Relaxed structures: amorphous SiO2/HfO2 with an oxide layer of 75% Po and 25% Sr

Each slab has the added oxide between SiO2 below and HfO2 above. Learned potentials melted, quenched and relaxed it. DFT then relaxed only its middle, for up to 12 steps.

A slab (Hf24O110Po6Si24Sr2), relaxed in r2SCAN:
166
Lattice="10.5 0 0 0 10.5 0 0 0 30" pbc="T T F"
O 8.393 4.509 5.434
O 8.244 7.063 5.424
O 7.973 9.884 5.509
O 0.347 5.81 5.646
O 7.394 2.097 5.777
O 5.726 4.216 5.909
O 3.001 4.612 5.938
Si 9.213 5.822 5.961
O 9.852 1.128 6.113
Si 7.237 3.66 6.213
Si 8.248 0.815 6.285
Si 8.273 8.459 6.266
O 0.649 3.451 6.356
Si 1.443 4.853 6.449
O 4.195 2.248 6.546
Si 4.308 3.884 6.633
O 9.821 8.393 6.702
Si 0.405 1.994 6.993
O 1.873 1.411 7.243
O 1.326 9.439 7.513
Si 3.43 1.327 7.633
O 9.158 5.789 7.588
O 7.431 8.527 7.681
O 3.8 10.243 7.738
O 7.784 0.582 7.839
O 7.485 3.846 7.826
O 1.698 5.361 7.979
Si 0.031 8.687 8.105
O 4.382 4.26 8.237
O 3.086 7.684 8.3
O 10.147 2.132 8.388
Si 2.68 9.255 8.36
Si 8.338 4.94 8.684
Si 7.905 9.722 8.72
Si 1.965 6.646 8.919
O 0.535 7.417 8.976
O 9.495 9.501 9.049
O 3.798 1.893 9.105
Si 4.322 3.372 9.587
O 9.362 4.185 9.663
O 7.309 5.722 9.677
Si 9.857 2.623 9.906
O 2.396 9.583 9.915
O 7.163 9.5 10.108
O 5.799 3.569 10.277
O 2.289 6.224 10.423
O 8.754 1.673 10.55
O 3.306 3.91 10.732
Si 6.31 5.054 10.828
O 0.532 2.949 10.994
O 4.933 5.893 11.068
Sr 10.078 5.848 11.315
Si 3.385 5.429 11.378
O 9.09 7.987 11.467
Si 7.793 8.974 11.524
Si 2.551 9.924 11.516
O 2.05 0.975 11.654
O 6.693 1.14 11.889
O 4.103 10.003 11.981
O 7.268 4.919 12.123
Si 8.448 1.324 12.175
Si 0.942 1.968 12.3
Po 4.844 1.504 12.394
O 6.625 8.295 12.376
O 1.7 8.923 12.448
O 8.403 10.17 12.438
O 10.123 1.171 12.68
O 2.834 5.608 12.842
O 8.306 2.746 12.993
O 0.297 6.694 13.294
Si 7.221 3.857 13.431
O 1.658 2.767 13.511
O 5.71 3.222 13.489
Po 10.202 8.638 13.46
Si 6.823 8.014 13.98
O 5.837 6.745 14.133
O 4.624 1.012 14.34
O 8.397 7.681 14.327
Hf 1.905 6.33 14.498
O 7.44 4.444 14.888
O 6.351 9.259 14.891
Po 3.477 9.82 15.019
O 4.261 4.845 15.236
O 3.509 7.323 15.237
Si 4.848 6.337 15.35
O 0.742 8.156 15.3
O 1.05 4.866 15.41
O 10.037 2.417 15.519
O 1.72 0.269 15.554
Po 1.465 2.773 15.622
Hf 5.48 3.174 15.741
O 7.056 1.787 16.179
Sr 9.086 5.839 16.187
O 3.935 2.25 16.483
Hf 6.692 10.264 16.641
O 5.687 6.564 16.688
O 4.463 9.807 16.716
O 8.725 10.338 16.691
Hf 0.271 9.621 16.894
Hf 8.892 2.057 17.196
O 5.684 3.862 17.552
O 9.357 3.985 17.699
O 0.195 1.029 17.805
O 9.84 8.062 17.872
O 1.82 8.995 17.972
O 1.604 5.929 18.209
O 6.569 8.925 18.175
O 5.725 0.805 18.291
Hf 4.195 2.5 18.526
Hf 5.403 5.786 18.48
O 2.169 2.927 18.587
Hf 4.467 9.447 18.891
O 3.197 0.65 19.137
O 8.105 2.26 19.105
O 7.281 5.591 19.098
O 4.461 7.45 19.123
Hf 0.941 7.533 19.065
O 3.921 4.62 19.152
Hf 1.253 1.198 19.504
Hf 8.766 4.364 19.628
Po 7.959 8.091 19.676
Po 2.01 4.729 19.904
Hf 6.721 1.065 20.037
O 9.86 6.032 19.985
O 5.324 2.601 20.217
O 0.444 10.003 20.21
O 8.136 10.032 20.3
O 0.265 2.756 20.412
O 5.367 9.919 20.564
O 1.647 6.827 20.792
O 6.798 7.336 21.278
O 9.196 8.146 21.564
O 8.607 4.1 21.674
O 3.504 4.617 21.89
O 6.135 1.235 22
O 8.842 1.34 22.028
O 6.032 4.682 22.009
O 3.571 8.087 22.015
Hf 9.929 10.147 21.965
O 3.522 1.237 22.05
O 0.75 4.71 22.233
Hf 0.08 6.706 22.216
Hf 5.012 2.964 22.386
Hf 5.118 6.497 22.416
Hf 10.18 2.908 22.493
O 0.822 1.051 22.558
Hf 4.918 10.176 22.729
O 0.843 8.654 22.763
Hf 7.693 7.918 23.088
O 5.717 8.445 23.218
Hf 7.604 4.61 23.411
O 8.996 6.343 23.424
Hf 2.298 4.713 23.536
O 8.432 9.818 23.526
Hf 7.472 1.297 23.564
Hf 2.397 1.433 23.697
Hf 2.538 8.059 23.673
O 3.645 3.034 23.926
O 6.365 3.049 23.894
O 3.723 6.325 23.935
O 6.566 6.284 23.913
O 8.841 2.967 24.046
O 1.268 6.468 23.977
O 1.167 3.043 24.098
O 3.099 10.014 24.121
O 5.856 0.354 24.304

A slab (Hf24O110Po6Si24Sr2), relaxed in r2SCAN:
166
Lattice="10.5 0 0 0 10.5 0 0 0 29" pbc="T T F"
O 4.413 2.258 5.09
O 3.94 5.146 5.14
O 2.058 3.404 5.279
O 4.41 7.723 5.394
O 1.858 6.798 5.549
O 5.436 10.142 5.481
O 2.868 0.084 5.551
Si 3.628 3.621 5.624
O 9.622 7.086 5.598
Si 4.308 0.776 5.839
O 0.536 1.276 5.787
O 7.02 7.79 5.756
Si 3.434 6.524 5.876
Si 5.616 8.594 6.045
O 0.703 9.109 5.968
O 10.113 3.799 6.12
Si 0.883 2.815 6.208
O 7.891 5.193 6.229
Si 0.564 7.515 6.226
Si 8.194 6.815 6.349
Si 1.424 10.497 6.287
O 8.135 2.381 6.941
Si 8.693 3.921 6.893
O 3.928 3.719 7.213
O 4.317 1.161 7.43
O 3.536 6.479 7.486
O 1.507 2.741 7.724
O 5.439 8.671 7.662
O 0.491 7.145 7.822
O 1.609 0.13 7.909
O 8.406 7.182 7.93
O 6.822 0.281 7.958
Si 7.302 1.797 8.225
Si 4.563 2.6 8.167
O 6.127 2.892 8.265
O 8.848 4.271 8.454
Si 1.221 1.483 8.711
Si 6.03 9.64 8.812
O 10.099 1.481 8.892
Si 9.74 7.282 8.869
Si 3.661 6.441 9.115
O 3.894 2.722 9.596
O 3.645 7.944 9.651
O 9.745 8.668 9.694
O 7.736 1.916 9.756
O 2.377 5.705 9.82
O 5.024 5.708 9.763
O 7.219 9.145 9.823
O 4.851 10.164 9.779
Si 8.93 4.659 9.993
O 9.756 6.057 9.973
O 1.74 1.474 10.225
Si 9.246 1.749 10.22
O 7.498 4.986 10.656
Si 4.066 9.072 10.732
Si 8.589 9.288 10.693
O 9.577 3.301 10.78
Si 5.924 5.179 11.023
O 9.17 0.375 11.099
Si 3.99 2.956 11.177
O 2.694 9.731 11.297
Si 2.26 5.495 11.439
O 5.4 3.69 11.503
Si 2.29 0.753 11.613
O 2.814 3.954 11.674
O 5.044 8.597 11.894
O 3.69 1.58 11.952
O 0.806 5.332 12.146
O 8.524 8.637 12.12
O 3.097 6.581 12.235
O 5.994 6.073 12.386
O 1.166 0.932 12.716
Po 0.642 3.422 13.053
Sr 8.391 6.615 13.439
Po 4.649 7.265 13.531
Sr 9.656 10.291 13.587
O 9.576 4.368 13.942
O 10.433 8.1 14.202
O 2.023 3.495 14.53
O 6.55 7.753 14.635
Po 5.725 3.769 14.706
O 4.465 5.52 14.774
O 7.254 2.253 14.878
O 10.157 1.84 15.008
O 7.33 4.894 15.13
O 4.802 9.61 15.135
Po 1.093 6.928 15.242
Hf 8.755 3.322 15.546
Si 6.193 8.939 15.674
O 2.358 8.273 16.026
O 2.534 0.678 16.055
Hf 1.378 2.277 16.051
O 7.435 9.865 16.096
O 0.11 4.026 16.48
O 10.191 6.894 16.648
O 5.362 3.699 16.727
Hf 3.609 9.727 16.778
O 5.598 8.64 17.233
Po 9.98 10.033 17.314
Po 3.417 4.808 17.379
O 8.283 3.686 17.58
O 0.515 1.277 17.702
O 2.256 3.042 17.789
O 4.982 6.192 17.824
O 4.956 0.675 17.912
O 8.423 0.975 17.867
Hf 10.057 5.205 17.964
O 8.166 6.109 18.044
O 1.608 5.891 18.129
Hf 6.555 4.822 18.22
Hf 6.773 10.184 18.187
O 8.603 9.046 18.445
O 0.73 9.17 18.615
O 3.302 8.663 18.662
O 4.357 4.006 18.999
Hf 8.516 2.369 19.35
Hf 4.852 7.556 19.336
Hf 4.915 2.09 19.419
Hf 1.234 2.158 19.417
O 10.252 3.632 19.365
Hf 1.588 7.528 19.385
Hf 8.186 7.462 19.523
O 6.72 3.396 19.561
O 6.49 8.751 19.644
O 10.136 6.613 19.787
O 6.699 0.978 19.87
O 3.087 1.334 19.924
O 6.546 6.19 19.922
O 10.094 1.105 20.012
O 3.227 6.487 20.025
O 1.387 2.278 21.569
O 4.888 2.276 21.566
O 8.388 2.276 21.567
O 1.387 7.529 21.576
O 4.886 7.527 21.571
O 8.392 7.526 21.574
O 1.389 5.003 21.769
O 4.888 5.002 21.767
O 8.391 5.001 21.766
O 8.393 10.249 21.766
O 1.389 10.251 21.766
O 4.89 10.25 21.763
Hf 3.14 0.866 22.051
Hf 6.642 0.864 22.051
Hf 10.141 0.866 22.053
Hf 3.139 6.117 22.059
Hf 6.64 6.115 22.057
Hf 10.139 6.117 22.06
Hf 1.388 3.529 23.155
Hf 4.889 3.527 23.152
Hf 8.389 3.527 23.153
Hf 1.389 8.782 23.159
Hf 4.89 8.78 23.155
Hf 8.392 8.779 23.157
O 3.141 2.235 23.522
O 6.639 2.235 23.52
O 10.136 2.233 23.525
O 3.145 7.486 23.531
O 6.637 7.487 23.526
O 10.137 7.484 23.535
O 3.138 4.675 23.582
O 6.639 4.675 23.58
O 10.139 4.674 23.582
O 3.139 9.928 23.579
O 6.641 9.927 23.578
O 10.142 9.926 23.582

A slab (Hf24O110Po6Si24Sr2), relaxed in r2SCAN:
166
Lattice="10.5 0 0 0 10.5 0 0 0 30" pbc="T T F"
O 0.461 9.756 5.43
O 0.655 1.933 5.535
O 9.621 7.134 5.625
O 3.019 0.403 5.863
O 9.746 4.379 5.929
Si 1.363 0.512 6.039
Si 9.87 8.713 6.124
O 8.379 9.39 6.114
Si 10.28 2.947 6.52
O 5.738 10.232 6.543
Si 9.252 5.818 6.573
Si 4.124 10.233 6.92
O 7.651 5.815 6.979
O 3.642 8.702 6.981
O 8.962 2.128 7.058
O 4.944 6.432 7.057
Si 7.14 9.61 7.171
O 2.16 6.698 7.52
O 0.056 8.493 7.577
O 1.25 0.537 7.656
Si 3.674 7.267 7.692
O 0.745 3.134 7.836
Si 6.43 6.566 7.771
O 6.796 8.162 7.834
O 10.139 5.967 7.929
Si 0.728 7.141 8.172
O 7.773 0.113 8.284
O 4.055 0.388 8.414
Si 8.644 1.46 8.51
Si 0.999 1.764 8.693
O 7.668 2.56 9.254
O 6.143 5.999 9.293
O 3.961 7.389 9.287
O 10.038 1.409 9.358
O 2.289 1.924 9.632
Si 3.786 1.267 9.724
O 4.951 2.402 9.728
O 0.723 7.483 9.734
Si 5.18 6.898 10.306
Si 6.439 2.364 10.371
O 6.179 8.073 10.797
O 3.912 0.336 11.007
O 6.789 0.934 11.042
Sr 8.954 4.258 10.982
O 0.939 5.512 11.259
Si 0.413 7.058 11.26
O 6.679 3.501 11.445
O 4.576 6.124 11.595
O 9.378 6.867 11.768
O 0.832 0.284 12.031
O 9.179 1.667 12.005
O 0.82 3.103 12.018
O 1.19 8.109 12.166
Si 6.702 8.627 12.249
O 8.038 9.597 12.205
Si 7.858 0.716 12.272
Si 4.235 0.047 12.565
Si 1.174 4.606 12.613
Si 0.221 1.681 12.671
O 5.467 9.525 12.765
O 7.824 4.899 13.027
O 2.676 4.97 13.023
Si 1.338 9.521 12.955
Si 4.049 5.854 13.134
O 2.922 9.766 13.148
O 7.044 7.442 13.267
O 4.468 1.334 13.48
O 7.308 1.226 13.691
O 0.089 5.014 13.722
Po 6.599 3.299 13.848
Po 8.802 6.467 13.868
O 3.944 7.231 13.968
O 4.915 4.87 14.091
O 0.413 1.7 14.225
O 0.516 9.362 14.329
O 8.068 3.498 15.127
Po 3.348 0.764 15.409
O 3.214 2.81 15.54
Si 4.355 7.846 15.481
O 5.845 8.534 15.493
O 8.712 8.713 15.735
Sr 0.093 3.307 15.944
O 3.24 8.892 15.943
Po 7.119 10.035 15.915
Hf 4.019 4.497 16.105
O 5.956 3.8 16.254
O 1.993 5.116 16.306
O 8.351 5.601 16.424
O 4.607 6.501 16.383
Po 0.101 9.551 16.36
Si 7.541 4.125 16.642
O 9.282 0.586 16.713
O 4.958 0.752 16.652
O 1.581 0.879 16.684
O 8.494 3.131 17.5
O 6.988 10.191 18.03
Po 1.823 6.116 18.097
O 3.788 4.923 18.203
O 6.856 4.903 18.233
O 10.127 7.777 18.198
O 10.478 5.131 18.265
O 3.561 2.387 18.429
Hf 8.702 6.254 18.399
O 7.013 7.507 18.436
O 0.114 2.432 18.526
Hf 8.76 1.33 18.602
O 3.702 7.548 18.558
Hf 5.132 1.01 18.73
Hf 1.804 1.285 18.682
Hf 5.322 6.342 18.706
O 6.844 2.046 18.846
O 0.48 10.287 18.842
O 3.24 10.412 19.014
O 1.85 4.92 19.927
Hf 7.094 8.941 19.903
O 8.707 10.166 19.947
Hf 3.6 3.727 19.994
Hf 7.014 3.71 19.997
Hf 10.47 3.85 19.964
O 8.694 4.953 20.03
Hf 3.649 8.799 20.048
Hf 10.361 8.805 19.988
O 5.418 10.057 20.103
O 5.306 4.918 20.226
O 8.836 2.455 20.435
O 8.735 7.603 20.436
O 1.732 7.995 20.422
O 1.815 2.399 20.474
O 5.123 2.36 20.49
O 5.359 7.572 20.463
O 0.02 3.592 22.124
O 3.517 3.594 22.122
O 7.018 3.595 22.122
O 0.022 8.845 22.118
O 3.52 8.844 22.119
O 7.022 8.845 22.119
O 0.019 1.066 22.318
O 3.519 1.067 22.314
O 7.021 1.069 22.316
O 0.016 6.317 22.318
O 3.52 6.317 22.317
O 7.017 6.317 22.317
Hf 1.769 2.181 22.606
Hf 5.27 2.181 22.604
Hf 8.771 2.182 22.607
Hf 1.768 7.431 22.602
Hf 5.269 7.432 22.603
Hf 8.767 7.431 22.604
Hf 0.018 4.845 23.708
Hf 3.518 4.844 23.706
Hf 7.016 4.845 23.706
Hf 0.019 10.092 23.705
Hf 3.519 10.095 23.704
Hf 7.02 10.095 23.704
O 1.77 0.74 24.132
O 5.268 0.741 24.128
O 8.768 0.742 24.133
O 1.769 3.549 24.079
O 5.268 3.548 24.076
O 8.77 3.55 24.079
O 1.768 5.99 24.129
O 5.268 5.991 24.131
O 8.765 5.99 24.132
O 1.768 8.799 24.073
O 5.271 8.801 24.074
O 8.769 8.8 24.075

A slab (Hf24O110Po6Si24Sr2), relaxed in r2SCAN:
166
Lattice="10.5 0 0 0 10.5 0 0 0 30" pbc="T T F"
O 3.448 8.718 5.449
O 0.634 7.739 5.604
O 6.03 9.548 5.579
O 8.596 8.468 5.938
O 4.009 0.845 6.046
O 7.993 0.663 6.211
Si 2.166 7.961 6.175
Si 4.506 9.771 6.161
O 9.42 3.087 6.329
O 9.349 5.873 6.421
O 2.666 6.396 6.402
Si 7.485 9.611 6.352
O 3.148 3.468 6.513
Si 9.773 7.464 6.494
O 10.472 0.589 6.595
Si 9.185 1.55 6.889
Si 3.411 1.947 7.108
Si 9.834 4.478 7.135
Si 2.521 4.906 7.11
O 0.948 4.583 7.283
O 1.863 9.152 7.29
Si 1.078 0.036 7.651
O 2.069 1.305 7.767
O 4.611 9.432 7.758
O 7.209 9.273 7.915
O 10.144 7.732 8.071
O 4.399 2.02 8.406
O 8.902 1.745 8.489
O 3.348 5.159 8.467
O 9.188 4.302 8.623
Si 5.838 8.989 8.713
O 0.243 10.16 8.991
O 5.655 7.423 9.101
Si 10.278 8.631 9.388
Si 9.223 2.976 9.549
Si 4.65 2.194 9.952
Si 3.317 4.899 10.072
O 5.964 9.839 10.102
O 6.227 1.958 10.189
O 0.174 2.633 10.185
O 8.863 8.642 10.191
O 6.424 5.199 10.379
O 4.209 3.622 10.48
Si 5.551 6.572 10.5
O 0.808 7.97 10.463
O 3.866 1.034 10.75
O 1.868 4.534 10.677
O 3.975 6.212 10.713
O 8.368 3.479 10.821
Si 6.605 0.588 10.936
O 8.213 0.485 11.103
Si 1.081 3.282 11.359
Si 7.364 4.537 11.538
Si 8.728 9.517 11.555
O 2.154 9.838 11.578
O 6.023 7.315 11.83
Si 1.031 8.731 11.901
Si 2.842 0.733 11.951
O 1.89 2.035 12.032
O 10.185 9.632 12.223
O 8.054 5.85 12.288
O 6.044 0.667 12.458
O 7.609 8.892 12.542
O 0.273 3.913 12.601
O 6.728 3.65 12.714
Si 7.301 7.225 12.982
O 1.315 7.754 13.127
O 3.563 0.41 13.383
Po 5.234 9.662 13.572
Po 0.057 5.867 13.669
O 4.236 4.389 13.797
O 8.782 7.427 13.92
Po 9.751 2.397 14.283
Po 5.592 3.038 14.334
O 6.315 7.161 14.292
O 9.66 4.356 14.907
O 1.646 5.603 14.913
O 5.766 0.394 15.1
O 0.93 1.863 15.194
Si 9.051 8.087 15.41
O 9.905 9.475 15.464
O 6.404 4.397 15.614
Hf 3.348 4.738 15.571
O 8.364 2.129 15.725
Po 1.588 9.474 15.694
O 10.1 6.88 15.804
O 4.729 8.781 15.753
O 3.86 2.873 16.002
O 3.285 0.334 16.264
O 7.742 8.257 16.325
Hf 6.021 7.105 16.383
Si 4.82 10.317 16.375
O 4.127 6.204 16.639
O 1.93 7.893 16.893
Hf 2.027 2.097 17.022
Po 7.984 4.06 17.038
O 1.956 4.194 17.056
Hf 0.883 5.92 17.1
O 1.082 0.091 17.264
Sr 8.738 0.315 17.561
O 5.51 0.084 17.763
O 6.86 5.733 17.805
O 0.132 2.379 18.05
O 9.81 5.4 18.104
O 6.994 2.705 18.161
O 5.452 7.897 18.167
Hf 3.464 7.234 18.468
O 2.652 1.583 18.839
O 1.61 6.356 18.892
O 10.267 9.569 19.114
O 3.322 9.095 19.328
O 7.543 9.474 19.252
Hf 1.667 10.299 19.302
O 4.344 5.845 19.487
Hf 5.635 9.606 19.575
Hf 6.385 6.135 19.833
O 8.728 1.289 20.022
Hf 10.286 2.546 19.961
O 8.388 6.978 19.989
O 8.777 3.973 20.115
Hf 10.159 5.865 20.06
Hf 7.186 2.521 20.19
Sr 3.346 3.719 20.321
Hf 9.017 8.906 20.463
O 5.908 0.894 20.588
O 0.829 4.226 20.637
O 6.037 4.238 20.63
O 0.842 0.915 20.71
O 5.853 7.859 20.702
O 0.213 7.684 20.762
O 2.144 2.516 22.318
O 7.394 2.506 22.319
O 2.146 6.005 22.313
O 7.395 6.008 22.316
O 2.146 9.508 22.317
O 7.396 9.502 22.318
O 4.868 2.506 22.512
O 10.117 2.511 22.509
O 4.87 6.006 22.509
O 10.119 6.008 22.506
O 4.87 9.505 22.509
O 10.121 9.511 22.511
Hf 0.734 0.761 22.802
Hf 5.985 0.755 22.802
Hf 0.737 4.26 22.799
Hf 5.985 4.257 22.801
Hf 0.737 7.757 22.797
Hf 5.988 7.755 22.802
Hf 3.4 2.507 23.9
Hf 8.65 2.508 23.902
Hf 3.401 6.005 23.897
Hf 8.653 6.006 23.899
Hf 3.401 9.504 23.899
Hf 8.652 9.506 23.9
O 2.107 0.763 24.271
O 4.548 0.754 24.324
O 7.357 0.756 24.272
O 9.798 0.759 24.327
O 2.109 4.263 24.274
O 4.55 4.256 24.325
O 7.36 4.26 24.272
O 9.801 4.258 24.325
O 2.11 7.757 24.268
O 4.55 7.755 24.325
O 7.36 7.757 24.275
O 9.801 7.756 24.321

A slab (Hf24O110Po6Si24Sr2), relaxed in r2SCAN:
166
Lattice="10.5 0 0 0 10.5 0 0 0 29" pbc="T T F"
O 6.463 9.793 5.016
O 0.962 0.732 5.07
O 8.982 10.395 5.077
O 3.79 0.089 5.298
O 9.45 2.54 5.318
O 8.366 7.775 5.254
O 7.145 3.904 5.397
O 9.337 5.275 5.627
Si 7.912 9.303 5.596
Si 9.97 1.032 5.678
O 4.889 5.607 5.701
O 4.597 8.189 5.745
Si 2.286 0.317 5.934
O 4.737 3.018 5.941
Si 5.062 9.721 5.855
Si 8.681 3.822 5.965
Si 5.747 4.28 6.132
Si 9.066 6.73 6.309
Si 4.341 6.861 6.606
O 0.046 7.358 6.639
O 1.889 9.407 6.646
O 2.49 1.681 6.808
O 2.732 6.909 6.951
Si 3.699 2.698 7.13
Si 1.471 7.931 7.203
O 7.829 9.237 7.229
O 9.979 0.842 7.294
O 5.452 10.163 7.394
O 8.748 3.639 7.585
O 8.011 6.479 7.569
O 3.157 4.156 7.671
O 6.177 4.528 7.683
O 5.326 6.929 7.915
O 4.516 2.015 8.349
O 0.675 4.201 8.309
Si 6.609 5.971 8.29
Si 6.807 9.943 8.284
O 7.675 0.734 8.796
Si 9.33 0.848 8.782
O 1.164 8.137 8.793
Si 9.719 3.749 8.863
Si 2.165 4.197 8.977
O 9.684 2.261 9.524
O 6.664 8.925 9.533
O 10 10.104 9.552
O 2.237 10.44 9.622
O 2.557 2.839 9.799
Si 0.966 9.407 9.789
Si 4.096 2.255 9.884
O 9.164 4.829 9.94
O 6.651 6.161 9.89
O 2.29 5.38 10.075
Si 7.049 7.673 10.504
O 5.018 3.342 10.646
O 8.659 7.433 10.676
O 4.065 0.982 10.893
Si 9.255 5.972 11.141
Si 2.617 10.34 11.276
O 1.282 9.217 11.371
Si 1.719 5.424 11.625
O 0.276 6.151 11.565
Po 6.787 3.963 11.701
O 6.209 7.934 11.825
O 3.716 9.325 12.037
O 1.545 3.919 12.229
O 1.937 1.032 12.27
O 8.3 5.421 12.33
Po 5.513 10.114 12.521
O 2.682 6.266 12.58
Po 3.092 2.628 12.796
O 5.6 4.991 12.896
O 6.959 2.419 13.062
O 4.498 0.876 13.809
Po 6.282 6.808 13.935
O 6.481 9.138 14.086
Si 2.971 6.51 14.164
O 4.384 7.342 14.198
O 8.304 0.699 14.594
Sr 0.238 0.979 14.566
Si 7.555 2.137 14.576
O 2.344 2.336 14.595
O 1.814 7.472 14.787
O 8.671 3.273 14.918
O 3.121 5.122 14.964
O 2.186 10.056 15.248
O 0.44 4.669 15.609
O 6.403 1.879 15.686
O 6.348 5.89 15.743
Si 1.423 8.709 15.749
Hf 3.679 0.748 15.779
O 10.354 9.238 15.797
Hf 7.001 10.072 15.93
O 5.033 9.826 16.09
Hf 2.182 3.835 16.254
Po 9.081 4.77 16.278
O 3.952 2.605 16.604
O 1.031 2.129 16.703
O 7.184 8.566 17.07
O 7.159 3.955 17.32
O 1.623 8.418 17.327
Hf 5.813 2.482 17.629
Hf 5.617 5.838 17.612
O 4.514 7.446 17.836
O 3.748 0.35 17.877
O 6.483 0.476 17.856
O 9.134 0.507 17.907
Hf 10.271 9.24 17.912
O 9.666 3.761 17.97
O 2.277 4.733 18.019
O 9.577 7.447 18.17
Hf 5.194 9.284 18.248
O 4.906 4.149 18.386
Hf 0.181 1.909 18.463
O 1.052 0.031 18.926
O 6.924 6.165 18.988
Sr 2.458 7.274 19.328
O 6.827 2.246 19.475
Hf 7.816 0.412 19.565
O 1.727 2.446 19.559
Hf 3.254 3.951 19.609
Po 8.099 4.022 19.557
Hf 8.227 7.531 19.628
Hf 2.866 0.631 19.663
O 6.741 9.167 19.659
O 9.312 9.341 19.997
O 3.952 9.373 19.976
O 4.178 2.164 20.091
O 9.327 2.247 20.075
O 3.943 5.692 20.204
O 9.281 5.789 20.192
O 2.864 0.505 21.771
O 8.117 0.511 21.756
O 2.865 3.994 21.777
O 8.117 4.006 21.757
O 2.867 7.493 21.77
O 8.119 7.504 21.754
O 0.142 0.507 21.966
O 5.388 0.507 21.954
O 0.143 4.005 21.969
O 5.39 4.005 21.96
O 0.145 7.507 21.961
O 5.391 7.503 21.95
Hf 9.526 2.257 22.248
Hf 9.528 5.757 22.244
Hf 4.274 9.253 22.247
Hf 9.529 9.256 22.245
Hf 4.27 2.255 22.256
Hf 4.272 5.753 22.255
Hf 6.858 0.507 23.339
Hf 6.861 4.007 23.341
Hf 6.861 7.506 23.336
Hf 1.61 0.503 23.357
Hf 1.608 4.002 23.361
Hf 1.609 7.502 23.355
O 2.901 2.247 23.735
O 8.148 2.26 23.713
O 2.9 5.751 23.73
O 8.149 5.76 23.708
O 2.901 9.248 23.718
O 8.148 9.257 23.706
O 0.458 2.254 23.785
O 5.709 2.256 23.776
O 0.457 5.757 23.782
O 5.71 5.76 23.776
O 0.458 9.254 23.783
O 5.71 9.256 23.769
